Relaxed structures from a DFT study of interstitial O near the interface of amorphous Al2O3 on amorphous InGaZnO4

They can include metastable forms and reference structures, such as a clean host or a free molecule. Learned potentials proposed many of the starting structures, and made any amorphous part.

A periodic cell (Al52Ga20In20O159Zn20, charge -2), relaxed in HSE06:
271
Lattice="11 0 0 0 11 0 0 0 25.6374" pbc="T T T"
O 7.549 9.425 0.239
O 0.204 9.86 0.274
Ga 8.27 3.71 0.367
In 2.56 3.927 0.524
Zn 6.814 0.16 0.615
Zn 3.488 0.491 0.652
O 5.706 7.22 0.729
Ga 5.68 5.328 1.096
O 8.996 5.277 1.127
In 10.938 6.078 1.073
In 3.561 7.508 1.102
O 1.349 7.661 1.126
In 9.362 9.013 1.076
O 5.82 3.164 1.208
O 3.825 5.387 1.318
O 3.031 2.156 1.639
Zn 10.959 2.834 1.645
O 3.304 9.76 1.602
O 9.043 2.639 1.681
O 0.357 0.901 1.759
Zn 1.429 9.597 1.832
O 0.92 4.442 2.168
O 5.734 0.232 2.286
O 9.671 7.482 2.543
Ga 5.815 2.028 2.58
O 8.822 10.456 2.613
O 6.405 5.55 2.887
Zn 8.473 5.752 2.955
O 4.333 7.694 3.108
Ga 10.383 0.241 3.152
Ga 2.875 1.98 3.44
O 0.442 9.677 3.526
In 4.32 9.867 3.451
Zn 8.842 2.787 3.59
O 1.143 6.691 3.727
O 7.15 1.947 3.856
O 4.627 2.627 3.897
Ga 1.39 4.847 3.946
Ga 10.79 7.915 3.949
Zn 5.048 4.631 4.001
O 2.945 0.318 4.154
O 1.662 2.976 4.346
O 9.299 4.498 4.29
Zn 2.949 7.092 4.333
In 6.074 7.326 4.305
In 7.484 10.858 4.292
O 6.073 9.387 4.435
O 10.112 1.405 4.554
O 3.254 5.141 4.558
Zn 1.65 10.127 5.038
O 7.935 6.919 5.08
O 3.041 8.817 5.168
Ga 5.761 2.356 5.523
O 6.225 4.16 5.542
Zn 0.135 2.897 5.657
O 10.694 8.069 5.739
O 8.82 10.082 5.71
O 0.878 4.867 5.866
In 8.274 5.013 5.982
O 6.682 0.884 6.065
O 5.097 6.817 6.128
In 2.811 3.993 6.339
O 4.169 2.289 6.565
Zn 0.356 6.511 6.716
In 8.764 8.218 6.702
O 0.913 10.714 6.75
In 9.85 0.502 6.752
In 3.982 8.316 6.962
Zn 2.791 0.897 7.09
O 9.762 2.588 7.091
O 1.518 2.508 7.168
O 4.246 10.396 7.34
Zn 5.66 5.391 7.41
O 9.469 6.253 7.373
O 1.844 7.651 7.598
O 7.464 4.458 7.821
In 6.473 10.848 7.819
O 7.086 8.818 7.876
Ga 0.896 9.242 7.891
O 4.003 4.481 7.962
O 8.505 0.433 8.42
Ga 4.423 2.725 8.528
O 10.195 8.91 8.493
In 8.118 2.591 8.559
O 6.104 1.94 8.669
In 0.311 3.065 8.803
Zn 8.606 5.553 9.026
O 3.354 1.188 9.083
O 4.27 8.351 9.068
Ga 3.937 10.238 9.228
O 5.938 6.111 9.292
O 2.019 9.762 9.337
O 10.984 1.108 9.467
O 9.523 3.862 9.632
Zn 2.316 7.606 9.576
In 6.351 8.138 9.703
O 5.694 10.493 9.901
O 1.737 3.95 9.991
Zn 1.689 0.537 10.052
Ga 10.03 7.983 10.113
O 8.382 7.096 10.223
O 4.552 3.438 10.363
Ga 4.753 5.297 10.415
O 0.531 6.988 10.382
In 9.414 0.239 10.455
Zn 6.064 1.451 10.62
O 8.017 1.772 10.684
O 3.259 6.439 10.776
Ga 2.895 3.053 11.193
O 9.802 9.416 11.313
O 2.202 1.43 11.639
In 1.292 5.415 11.595
In 9.253 3.099 11.714
O 5.963 8.48 11.899
O 3.463 9.383 11.855
O 5.475 5.945 12.047
Zn 7.564 6.38 12.007
Ga 4.284 7.545 11.999
O 0.084 3.731 12.219
O 5.225 1.342 12.325
O 8.101 4.625 12.412
Zn 5.071 10.407 12.36
O 10.143 1.099 12.527
O 2.904 4.277 12.527
Ga 0.972 1.262 12.975
Ga 9.852 8.951 13.146
O 8.332 7.837 13.186
Ga 2.34 9.118 13.321
O 0.603 8.307 13.378
Zn 4.351 5.008 13.512
O 3.32 7.332 13.517
O 0.66 5.688 13.598
Ga 5.934 2.144 13.793
O 7.801 2.254 13.785
Ga 6.715 8.483 13.772
O 1.562 10.774 13.86
Al 0.209 4.045 14.022
O 6.347 10.271 13.96
O 5.922 3.958 14.136
Al 7.844 4.119 14.095
O 1.011 2.475 14.29
O 9.547 10.046 14.582
In 9.35 1.163 14.714
O 9.567 3.869 14.684
Al 0.68 7.038 14.653
O 7.578 5.591 15.066
O 5.749 7.553 15.066
O 3.121 9.247 15.062
O 5.3 1.453 15.43
O 4.165 5.701 15.444
Al 3.725 7.541 15.376
O 10.19 7.379 15.499
Al 1.984 10.466 15.614
Al 6.216 10.927 15.618
O 2.012 6.801 15.737
Al 5.915 5.493 15.829
O 3.061 3.406 15.858
O 0.728 4.29 15.939
Al 1.415 2.515 16.072
Al 2.472 5.074 16.119
Al 8.66 6.564 16.11
Al 9.828 9.06 16.097
O 7.836 0.391 16.167
O 2.282 1.003 16.324
O 8.167 8.324 16.343
O 0.521 9.689 16.317
O 10.537 1.936 16.389
Al 4.48 2.66 16.541
Al 9.931 3.79 16.545
O 5.518 9.617 16.475
O 8.274 3.077 16.843
Al 6.451 8.16 16.841
O 5.638 4 16.859
O 9.369 5.404 17.183
O 6.661 6.403 17.242
O 3.97 7.776 17.322
Al 8.127 1.436 17.516
O 2.782 10.162 17.77
Al 6.998 3.694 17.898
O 2.374 5.269 17.884
Al 4.407 9.51 17.926
O 1.503 2.593 18.039
Al 1.027 9.584 18.02
O 4.12 1.973 18.121
Al 2.556 1.017 18.239
Al 2.736 6.949 18.325
O 6.791 2.039 18.443
O 10.363 3.591 18.435
O 10.114 9.149 18.409
O 1.271 7.918 18.499
O 5.519 10.833 18.535
Al 10.874 1.835 18.604
O 0.786 0.197 18.724
O 9.306 0.88 18.655
O 6.507 8.389 18.675
Al 1.138 4.289 18.777
Al 7.107 6.675 19.032
Al 9.381 5.085 19.078
O 7.459 4.764 19.183
Al 10.593 7.524 19.228
Al 5.369 1.465 19.316
O 8.869 6.88 19.253
O 0.15 5.76 19.371
Al 9.418 10.358 19.556
O 4.357 9.173 19.848
Al 6.19 9.803 19.848
O 3.406 6.634 19.938
O 2.839 0.787 20.104
O 0.333 1.908 20.376
O 1.904 4.076 20.419
O 5.925 6.339 20.378
O 7.891 10.135 20.356
Al 1.016 0.211 20.611
O 5.872 2.933 20.612
O 5.607 0.482 20.847
O 9.552 4.681 20.84
Al 4.742 7.663 20.79
O 1.916 9.606 20.882
Al 3.55 10.389 20.923
Al 6.055 4.659 20.973
O 10.879 7.703 20.976
O 10.372 10.465 20.996
Al 2.828 5.433 21.079
Al 10.8 5.92 21.399
Al 1.179 2.871 21.52
O 6.151 8.76 21.497
Al 6.533 1.737 21.838
O 4.271 4.675 21.825
Al 1.511 8.106 21.78
O 1.536 6.222 21.983
Al 7.576 9.644 22.05
O 3.495 7.996 22.09
O 8.223 2.33 22.303
Al 8.951 4.139 22.392
O 7.186 4.825 22.398
O 0.97 0.475 22.46
O 2.593 2.477 22.634
O 0.054 3.627 22.617
O 3.811 10.861 22.71
Al 10.574 10.256 22.77
O 9.768 5.951 22.937
O 9.027 9.088 22.92
O 6.958 0.079 22.994
Al 4.077 3.359 22.983
O 5.546 2.382 23.196
Al 2.421 0.805 23.286
O 0.694 8.854 23.293
Al 9.302 7.461 23.675
Al 4.117 7.87 23.689
Al 5.313 10.796 23.671
Al 6.637 5.735 23.794
O 5.106 6.477 23.799
Al 8.654 1.697 23.901
O 9.97 0.507 24.172
O 7.632 7.151 24.227
O 9.236 3.52 24.331
Al 0.043 3.804 24.324
O 5.317 9.117 24.265
O 4.04 3.465 24.754
O 2.787 8.02 24.803
O 2.078 0.438 24.94
Al 0.994 8.378 25.013
Al 5.662 2.58 25.064
O 5.117 0.753 25.186
O 7.445 1.882 25.217
O 6.7 4.624 25.211
O 0.981 5.03 25.16
O 10.247 7.614 25.196
Al 6.526 8.176 25.169
O 0.535 2.494 25.385
Al 0.38 0.679 25.499

A periodic cell (Al52Ga20In20O159Zn20, charge -2), relaxed in HSE06:
271
Lattice="11 0 0 0 11 0 0 0 25.6374" pbc="T T T"
O 7.575 9.434 0.243
O 0.245 9.873 0.271
Ga 8.278 3.746 0.378
In 2.577 3.939 0.522
Zn 6.841 0.177 0.616
Zn 3.51 0.503 0.667
O 5.72 7.21 0.714
Ga 5.694 5.322 1.095
O 9.001 5.312 1.131
In 10.957 6.099 1.1
In 3.585 7.514 1.089
O 1.383 7.668 1.111
In 9.393 9.043 1.097
O 5.848 3.184 1.207
O 3.841 5.395 1.317
O 3.05 2.173 1.636
O 3.331 9.755 1.587
O 9.057 2.665 1.672
Zn 10.972 2.846 1.65
O 0.376 0.917 1.757
Zn 1.46 9.591 1.834
O 5.719 0.253 2.25
O 0.929 4.451 2.17
Ga 5.84 2.037 2.579
O 9.697 7.497 2.551
O 8.855 10.469 2.627
O 6.42 5.554 2.886
Zn 8.486 5.765 2.973
O 4.367 7.704 3.098
Ga 10.42 0.254 3.162
Ga 2.899 1.987 3.435
In 4.368 9.876 3.431
O 0.469 9.681 3.524
Zn 8.857 2.791 3.588
O 1.163 6.7 3.71
O 7.175 1.934 3.847
O 4.648 2.635 3.891
Ga 1.406 4.852 3.945
Zn 5.069 4.64 4.013
Ga 10.814 7.922 3.961
O 2.975 0.313 4.125
O 1.686 2.979 4.341
O 9.305 4.502 4.296
Zn 2.976 7.094 4.309
In 6.097 7.334 4.313
In 7.55 10.871 4.34
O 6.132 9.396 4.399
O 10.13 1.427 4.539
O 3.268 5.146 4.555
Zn 1.695 10.125 5.025
O 7.956 6.915 5.087
O 3.073 8.807 5.16
Ga 5.752 2.349 5.526
O 6.239 4.146 5.546
Zn 0.123 2.89 5.633
O 10.706 8.06 5.748
O 0.878 4.865 5.849
O 8.877 10.112 5.767
In 8.284 5.002 5.997
O 6.655 0.867 6.053
O 5.115 6.809 6.128
In 2.807 3.982 6.327
O 4.154 2.277 6.554
Zn 0.357 6.495 6.723
In 8.778 8.219 6.715
O 0.964 10.689 6.738
In 9.92 0.502 6.87
In 3.976 8.289 6.966
Zn 2.779 0.887 7.085
O 1.5 2.507 7.144
O 9.732 2.604 7.077
O 4.242 10.373 7.334
Zn 5.659 5.388 7.423
O 9.477 6.245 7.391
O 1.845 7.626 7.604
O 7.455 4.466 7.836
In 6.458 10.822 7.801
O 7.08 8.793 7.87
Ga 0.907 9.222 7.889
O 3.998 4.471 7.951
O 8.463 0.421 8.42
Ga 4.409 2.716 8.527
O 10.201 8.908 8.502
In 8.087 2.587 8.564
O 6.078 1.918 8.655
In 0.286 3.064 8.772
Zn 8.612 5.54 9.048
O 3.341 1.175 9.067
O 4.249 8.327 9.071
O 10.974 1.023 9.23
Ga 3.916 10.221 9.216
O 5.922 6.109 9.31
O 2.01 9.752 9.341
O 9.515 3.837 9.638
Zn 2.306 7.595 9.59
In 6.332 8.137 9.707
O 5.685 10.443 9.878
Zn 1.649 0.549 10.012
O 1.695 3.942 9.984
Ga 10.018 7.979 10.129
O 8.367 7.092 10.236
In 9.439 0.238 10.401
O 4.526 3.434 10.362
Ga 4.74 5.287 10.427
O 0.523 6.992 10.412
Zn 6.067 1.376 10.597
O 7.989 1.76 10.651
O 3.237 6.413 10.787
Ga 2.861 3.048 11.171
O 9.766 9.405 11.316
O 2.18 1.419 11.604
In 1.256 5.403 11.616
In 9.236 3.038 11.732
O 5.912 8.479 11.95
O 3.393 9.345 11.853
Zn 7.574 6.379 12.029
Ga 4.241 7.519 12.015
O 5.452 5.944 12.069
O 10.209 1.082 12.242
O 0.053 3.739 12.236
O 5.241 1.252 12.304
O 8.134 4.625 12.404
Zn 4.987 10.355 12.384
O 2.87 4.256 12.524
Ga 0.921 1.27 12.934
O 8.298 7.868 13.224
Ga 9.797 9.029 13.156
Ga 2.262 9.085 13.32
Zn 4.382 4.871 13.474
O 3.236 7.349 13.515
O 0.503 8.302 13.486
O 0.627 5.681 13.637
Ga 5.988 2.039 13.757
O 7.868 2.19 13.75
Ga 6.673 8.474 13.807
O 1.51 10.765 13.818
O 5.947 3.844 13.979
Al 0.178 4.03 14.029
Al 7.81 4.109 14.068
O 6.193 10.219 14.065
O 1.014 2.471 14.275
O 9.51 10.086 14.629
O 9.539 3.887 14.714
Al 0.587 7.001 14.728
O 7.481 5.636 14.987
In 9.157 1.193 15.071
O 3.055 9.239 15.092
O 5.676 7.617 15.167
Al 3.628 7.513 15.336
O 5.322 1.472 15.437
O 4.125 5.692 15.354
Al 1.897 10.479 15.559
O 10.14 7.274 15.695
Al 6.094 10.901 15.695
Al 5.855 5.665 15.816
O 1.962 6.763 15.768
O 3.112 3.375 15.907
O 0.719 4.261 15.977
Al 1.451 2.488 16.06
Al 2.476 5.034 16.104
Al 9.78 9.041 16.135
Al 8.526 6.532 16.153
O 7.717 0.235 16.262
O 2.285 0.965 16.318
O 8.106 8.341 16.299
O 0.48 9.674 16.306
O 10.659 1.883 16.431
Al 9.902 3.64 16.544
Al 4.608 2.718 16.575
O 8.316 2.729 16.683
O 5.761 4.11 16.718
O 5.402 9.696 16.733
Al 6.451 8.246 16.917
O 8.911 5.109 17.171
O 6.678 6.467 17.251
O 3.893 7.662 17.307
Al 7.299 3.923 17.63
Al 7.744 1.198 17.769
O 2.708 10.176 17.822
O 2.454 5.192 17.876
Al 4.155 9.299 17.9
Al 0.964 9.603 18.014
O 4.225 1.828 18.092
O 1.513 2.583 18.051
Al 2.561 1.041 18.232
Al 2.649 6.871 18.319
O 6.73 2.481 18.387
O 10.299 3.545 18.421
O 10.091 9.136 18.391
O 1.286 7.955 18.495
O 6.462 0.161 18.588
Al 10.811 1.802 18.579
O 0.721 0.194 18.736
O 9.228 0.868 18.682
Al 1.119 4.27 18.702
O 6.593 8.406 18.716
O 0.112 5.76 18.97
Al 9.401 5.081 19.104
Al 7.136 6.698 19.061
O 8.898 6.875 19.18
Al 10.623 7.487 19.179
Al 5.553 1.619 19.324
O 7.452 4.8 19.256
Al 9.452 10.362 19.581
O 4.471 9.335 19.689
Al 6.335 9.872 19.798
O 3.385 6.704 19.925
O 2.78 0.879 20.09
O 0.293 1.919 20.378
O 1.817 4.172 20.4
O 5.923 6.372 20.366
O 7.983 10.109 20.481
Al 1.049 0.228 20.61
O 5.97 2.882 20.686
Al 4.777 7.737 20.733
O 5.441 0.468 20.785
Al 6.215 4.649 20.841
O 9.688 4.78 20.861
O 10.994 7.608 20.922
O 2.042 9.665 20.879
Al 3.68 10.573 20.886
O 10.455 10.394 20.995
Al 2.871 5.45 21.065
Al 1.165 2.904 21.487
O 6.136 8.798 21.462
Al 10.891 5.938 21.606
O 4.298 4.645 21.745
Al 1.613 8.154 21.752
Al 6.543 1.696 21.911
O 1.633 6.24 22.062
O 3.561 8.035 22.052
Al 7.563 9.615 22.105
O 8.262 2.324 22.333
O 7.267 4.85 22.346
Al 9.005 4.134 22.382
O 0.97 0.503 22.469
O 2.586 2.524 22.613
O 0.061 3.681 22.623
O 3.814 10.919 22.729
Al 10.606 10.264 22.777
O 6.885 0.083 22.946
Al 4.094 3.39 22.96
O 9.807 5.979 23.032
O 9.036 9.1 22.968
O 5.557 2.406 23.216
Al 2.42 0.854 23.287
O 0.722 8.852 23.27
Al 9.302 7.488 23.738
Al 4.146 7.846 23.661
Al 5.281 10.79 23.705
Al 6.652 5.725 23.752
O 5.107 6.435 23.758
Al 8.723 1.751 23.946
O 9.997 0.522 24.194
O 7.624 7.157 24.215
O 9.267 3.543 24.348
Al 0.07 3.834 24.343
O 5.341 9.101 24.256
O 4.046 3.481 24.743
O 2.816 8.018 24.775
O 2.104 0.469 24.943
Al 1.027 8.387 25.002
Al 5.675 2.598 25.063
O 5.134 0.764 25.198
O 7.466 1.884 25.213
O 6.718 4.623 25.184
O 0.998 5.06 25.173
O 10.263 7.645 25.229
Al 6.549 8.184 25.187
O 0.562 2.514 25.385
Al 0.412 0.693 25.51

A periodic cell (Al52Ga20In20O158Zn20), relaxed in r2SCAN:
270
Lattice="11 0 0 0 11 0 0 0 25.6374" pbc="T T T"
Ga 8.288 3.702 0.307
O 7.57 9.451 0.256
O 0.26 9.892 0.266
In 2.56 3.929 0.506
Zn 6.898 0.214 0.678
Zn 3.553 0.513 0.694
O 5.686 7.162 0.651
Ga 5.688 5.28 1.079
O 8.959 5.289 1.072
In 3.564 7.489 1.119
In 9.403 9.062 1.095
O 5.857 3.21 1.192
In 10.932 6.112 1.161
O 1.369 7.693 1.155
O 3.833 5.36 1.338
O 3.083 2.184 1.645
O 9.063 2.635 1.634
O 3.342 9.782 1.61
Zn 10.968 2.868 1.659
O 0.39 0.946 1.769
Zn 1.466 9.628 1.852
O 0.914 4.452 2.189
O 5.801 0.265 2.344
O 8.808 10.543 2.546
Ga 5.808 2.088 2.584
O 9.65 7.491 2.555
O 6.405 5.551 2.867
Zn 8.444 5.76 2.929
Ga 10.38 0.277 3.141
O 4.325 7.688 3.115
Ga 2.86 2.006 3.442
Zn 8.856 2.836 3.54
O 0.415 9.696 3.513
In 4.301 9.871 3.493
O 1.101 6.705 3.725
O 7.157 2.046 3.85
O 4.609 2.667 3.899
Zn 5.006 4.68 3.974
Ga 1.353 4.86 3.97
Ga 10.757 7.939 3.978
O 2.922 0.343 4.164
In 7.427 10.905 4.22
O 9.335 4.534 4.253
Zn 2.914 7.108 4.329
In 6.066 7.325 4.314
O 1.645 2.989 4.359
O 10.099 1.437 4.541
O 6.05 9.395 4.486
O 3.222 5.168 4.565
Zn 1.62 10.161 5.035
O 7.943 6.917 5.058
O 3.001 8.834 5.16
Ga 5.745 2.406 5.512
O 6.185 4.22 5.532
Zn 0.124 2.907 5.648
O 8.794 10.073 5.604
O 10.692 8.101 5.774
O 0.845 4.876 5.891
O 6.661 0.917 6.025
In 8.282 4.999 5.965
O 5.06 6.814 6.127
In 2.796 4.024 6.36
In 9.804 0.518 6.648
O 4.152 2.311 6.576
Zn 0.318 6.511 6.735
In 8.72 8.235 6.671
O 0.877 10.736 6.739
In 3.933 8.305 6.967
Zn 2.755 0.902 7.089
O 9.732 2.617 7.059
O 1.505 2.505 7.163
Zn 5.645 5.382 7.366
O 9.434 6.262 7.388
O 4.187 10.401 7.355
O 1.8 7.644 7.606
O 7.424 4.437 7.799
O 7.022 8.815 7.823
In 6.394 10.839 7.754
Ga 0.843 9.245 7.859
O 3.984 4.506 8.019
O 8.459 0.409 8.327
In 8.076 2.566 8.512
Ga 4.394 2.715 8.524
O 10.136 8.936 8.492
O 6.062 1.898 8.65
In 0.265 3.072 8.768
Zn 8.523 5.542 9.012
O 3.314 1.185 9.118
O 4.21 8.332 9.09
O 5.921 6.111 9.26
O 1.949 9.751 9.336
Ga 3.875 10.224 9.26
O 10.938 1.122 9.467
O 9.467 3.859 9.617
Zn 2.247 7.599 9.581
In 6.313 8.149 9.671
O 5.665 10.447 9.912
O 1.7 3.904 10.006
Zn 1.626 0.523 10.057
Ga 9.986 7.924 10.059
O 8.314 7.09 10.203
In 9.354 0.141 10.306
Ga 4.685 5.288 10.32
O 4.552 3.415 10.367
O 0.477 6.935 10.386
Zn 6.023 1.417 10.584
O 7.977 1.694 10.642
O 3.187 6.404 10.772
Ga 2.895 2.992 11.167
O 9.759 9.362 11.265
In 9.191 3.053 11.641
In 1.256 5.35 11.596
O 2.171 1.389 11.662
O 3.422 9.384 11.805
Zn 7.476 6.349 11.938
O 5.927 8.467 11.942
O 5.417 5.931 11.997
Ga 4.23 7.526 11.97
O 5.173 1.288 12.285
O 10.992 3.698 12.263
Zn 5.085 10.358 12.29
O 8.101 4.63 12.387
O 10.115 1.05 12.495
O 2.852 4.19 12.536
Ga 0.93 1.277 12.981
Ga 9.829 8.844 13.048
O 8.307 7.737 13.2
Ga 2.317 9.148 13.292
Zn 4.327 4.944 13.423
O 0.589 8.252 13.356
O 3.287 7.384 13.517
Ga 5.896 2.104 13.728
O 7.773 2.249 13.728
O 0.73 5.594 13.677
Ga 6.706 8.465 13.763
O 1.468 10.759 13.876
O 5.877 3.916 14.04
Al 0.085 4.014 14.041
Al 7.769 4.118 14.042
O 6.356 10.256 13.978
O 0.877 2.449 14.37
In 9.262 0.989 14.486
O 9.536 9.908 14.506
Al 0.711 7.008 14.632
O 9.463 3.944 14.783
O 7.487 5.594 15.046
O 5.753 7.549 15.139
O 3.091 9.286 15.067
O 4.105 5.73 15.35
O 5.338 1.476 15.423
Al 3.686 7.591 15.373
O 10.226 7.267 15.535
Al 1.907 10.456 15.62
Al 6.233 10.942 15.633
O 3.083 3.428 15.833
Al 5.821 5.654 15.759
O 1.996 6.838 15.779
Al 8.676 6.514 16.016
Al 9.832 8.989 16.021
O 7.889 0.279 16.143
Al 1.494 2.567 16.069
O 0.655 4.228 16.116
Al 2.499 5.113 16.097
O 2.179 0.998 16.331
O 10.165 1.798 16.342
O 8.193 8.244 16.355
O 0.458 9.688 16.399
Al 4.589 2.76 16.498
O 5.56 9.648 16.536
Al 9.816 3.678 16.597
O 5.701 4.118 16.782
Al 6.473 8.167 16.894
O 8.04 2.941 17.087
O 8.968 5.221 17.2
Al 8.643 1.352 17.263
O 6.644 6.349 17.348
O 4.037 7.806 17.317
Al 7.25 4.409 17.591
O 2.798 10.193 17.764
O 2.53 5.281 17.862
Al 4.437 9.584 17.947
O 4.158 2.038 18.03
O 1.468 2.584 18.059
Al 1.03 9.591 18.117
Al 2.582 1.028 18.193
Al 2.82 6.975 18.34
O 10.264 3.493 18.47
O 5.64 0.002 18.573
Al 1.166 4.357 18.623
O 1.372 7.941 18.574
O 10.199 9.12 18.606
O 6.632 8.463 18.693
O 9.341 0.87 18.779
O 0.868 0.231 18.87
Al 10.918 1.853 18.851
O 0.087 5.741 18.907
Al 9.424 5.052 19.22
Al 7.167 6.787 19.154
O 7.465 4.726 19.318
Al 10.683 7.446 19.293
O 8.91 6.849 19.355
Al 4.969 1.399 19.527
Al 9.427 10.321 19.658
O 4.445 9.2 19.805
Al 6.246 9.873 19.873
O 3.227 0.83 20.008
O 3.447 6.699 19.979
O 1.868 4.205 20.334
O 5.96 2.745 20.41
O 5.934 6.346 20.365
O 7.908 10.195 20.458
O 0.431 1.91 20.558
Al 0.962 0.169 20.769
Al 6.139 4.574 20.765
Al 4.808 7.694 20.814
O 9.748 4.676 20.948
O 1.967 9.679 20.881
O 5.57 0.346 20.98
O 0.069 7.447 21.03
Al 3.658 10.348 21.019
Al 2.93 5.435 21.061
O 10.37 10.423 21.111
Al 1.321 3.006 21.527
O 6.217 8.723 21.506
O 4.357 4.527 21.637
Al 6.578 1.656 21.8
Al 0.021 5.753 21.826
Al 1.624 8.112 21.812
O 3.568 8.221 22.071
Al 7.6 9.616 22.125
O 8.248 2.311 22.237
O 1.798 6.232 22.16
O 7.164 4.812 22.295
Al 8.845 4.148 22.395
O 1.002 0.411 22.577
O 2.682 2.434 22.553
O 0.426 3.968 22.658
O 3.836 10.879 22.801
Al 4.14 3.349 22.939
Al 10.586 10.211 22.895
O 9.05 9.045 22.984
O 7.041 0.089 23.062
O 5.606 2.376 23.137
O 9.762 5.908 23.11
O 0.733 8.812 23.307
Al 2.46 0.826 23.352
O 5.016 6.422 23.587
Al 6.568 5.733 23.702
Al 4.135 7.893 23.682
Al 5.358 10.816 23.733
Al 9.265 7.437 23.776
Al 8.641 1.637 23.854
O 9.975 0.493 24.203
O 9.287 3.497 24.2
O 7.568 7.136 24.207
Al 0.065 3.909 24.347
O 5.36 9.112 24.27
O 4.058 3.466 24.705
O 2.817 8.024 24.809
O 2.128 0.517 25.011
Al 5.709 2.635 25.034
Al 1.027 8.37 25.043
O 6.674 4.576 25.09
O 5.183 0.795 25.226
O 7.487 1.926 25.198
O 0.981 5.121 25.22
Al 6.557 8.201 25.212
O 10.243 7.644 25.253
O 0.553 2.553 25.365
Al 0.416 0.723 25.529
